Relaxed surfaces of Sc4Te4Se (C2/m)

Miller indices refer to the conventional cell with roughly a = 13.6 Å, b = 4.0 Å, c = 10.0 Å, beta = 120.2°. A slab's termination, or an adsorbate's site, needn't be the most stable one. Unless it was free, the lattice is the bulk crystal's, which may come from another functional.

A (001) slab (8 Sc, 2 Se and 8 Te atoms), relaxed in r2SCAN+rVV10:
18
Lattice="4.0298 0 0 -2.0149 6.7439 0 0 0 30.4658" pbc="T T F"
Te 0 6.229 7.414
Sc 0 1.067 8.601
Te 2.015 3.141 9.062
Sc 0 5.069 10.057
Se 2.015 6.719 11
Sc 2.015 1.745 11.691
Te 0 3.657 12.639
Sc 2.015 5.598 13.496
Te 2.015 0.711 14.386
Te 2.015 4.268 16.079
Sc 0 6.125 16.969
Te 0 1.322 17.827
Sc 2.015 3.233 18.774
Se 0 5.003 19.465
Sc 2.015 6.654 20.409
Te 2.015 1.838 21.404
Sc 0 3.912 21.864
Te 2.015 5.494 23.051

A (31-2) slab (16 Sc, 4 Se and 16 Te atoms), relaxed in r2SCAN+rVV10:
36
Lattice="9.0217 0 0 -0.0306 9.0564 0 0 0 23.742" pbc="T T F"
Te 3.545 7.368 7.004
Te 5.42 1.779 7.343
Te 1.752 3.623 7.42
Te 7.272 5.417 7.424
Se 8.959 9.052 7.58
Sc 2.622 0.884 7.749
Sc 6.297 8.12 7.747
Sc 0.937 6.449 7.764
Sc 8.119 2.616 7.924
Sc 8.972 0.109 10.334
Sc 5.485 1.86 10.291
Sc 1.746 3.536 10.427
Te 4.482 4.547 10.376
Te 2.744 0.83 10.527
Se 8.119 2.703 10.543
Sc 7.244 5.295 10.458
Te 0.961 6.365 10.533
Te 6.218 8.07 10.503
Te 5.361 1.695 13.209
Se 7.224 5.357 13.199
Te 3.578 7.23 13.215
Te 0.073 9.047 13.239
Sc 8.099 2.765 13.284
Sc 4.576 4.524 13.315
Te 1.839 3.513 13.366
Sc 6.371 7.951 13.408
Sc 0.837 6.2 13.451
Sc 7.225 5.444 15.818
Sc 5.385 1.611 15.978
Sc 3.7 7.176 15.993
Sc -0.006 8.997 15.995
Se 6.354 8.065 16.162
Te 8.071 2.643 16.318
Te 4.57 4.438 16.322
Te 0.902 6.281 16.399
Te 2.777 0.693 16.738

A (101) slab (16 Sc, 4 Se and 16 Te atoms), relaxed in r2SCAN+rVV10:
36
Lattice="4.0298 0 0 0 20.3772 0 0 0 23.5948" pbc="T T F"
Te 2.015 18.054 6.914
Te 2.015 10.313 7.234
Te 2.015 1.726 7.363
Te 2.015 6.273 7.457
Se 2.015 14.204 7.479
Sc 0 16.059 7.697
Sc 0 20.127 7.684
Sc 0 12.388 7.803
Sc 0 8.215 7.879
Sc 2.015 10.091 10.244
Sc 2.015 1.992 10.252
Te 0 4.124 10.287
Sc 2.015 6.305 10.324
Sc 2.015 14.296 10.28
Te 0 16.385 10.407
Te 0 20.299 10.45
Se 0 8.197 10.532
Te 0 12.197 10.583
Te 2.015 18.377 13.012
Se 2.015 2 13.063
Te 2.015 10.275 13.145
Te 2.015 14.189 13.188
Sc 0 3.891 13.271
Te 2.015 6.072 13.308
Sc 0 8.204 13.343
Sc 0 16.277 13.315
Sc 0 0.105 13.351
Sc 2.015 1.982 15.715
Sc 2.015 18.186 15.792
Sc 2.015 10.447 15.911
Sc 2.015 14.514 15.898
Te 0 3.923 16.138
Se 0 16.37 16.116
Te 0 8.471 16.232
Te 0 20.261 16.361
Te 0 12.52 16.681

A (201) slab (12 Sc, 3 Se and 12 Te atoms), relaxed in r2SCAN+rVV10:
27
Lattice="4.0298 0 0 2.0149 14.5478 0 0 0 26.0912" pbc="T T F"
Te 2.015 11.322 7.438
Te 2.015 7.269 7.726
Sc 4.03 9.447 8.117
Sc 4.03 5.459 8.876
Se 2.015 3.598 9.023
Te 4.03 14.265 9.576
Sc 4.03 1.877 9.655
Sc 2.015 12.191 10.255
Te 4.03 10.19 10.791
Te 4.03 6.328 11.468
Sc 2.015 4.257 11.759
Te 4.03 2.21 12.41
Sc 2.015 0.033 12.55
Se 2.015 12.793 13.046
Sc 4.03 11.004 13.542
Te 2.015 8.828 13.681
Sc 4.03 6.78 14.332
Te 2.015 4.71 14.623
Te 2.015 0.847 15.3
Sc 2.015 13.394 15.836
Sc 2.015 9.161 16.436
Te 4.03 11.32 16.515
Se 4.03 7.44 17.068
Sc 2.015 5.579 17.215
Sc 2.015 1.59 17.974
Te 4.03 3.769 18.365
Te 2.015 14.264 18.653
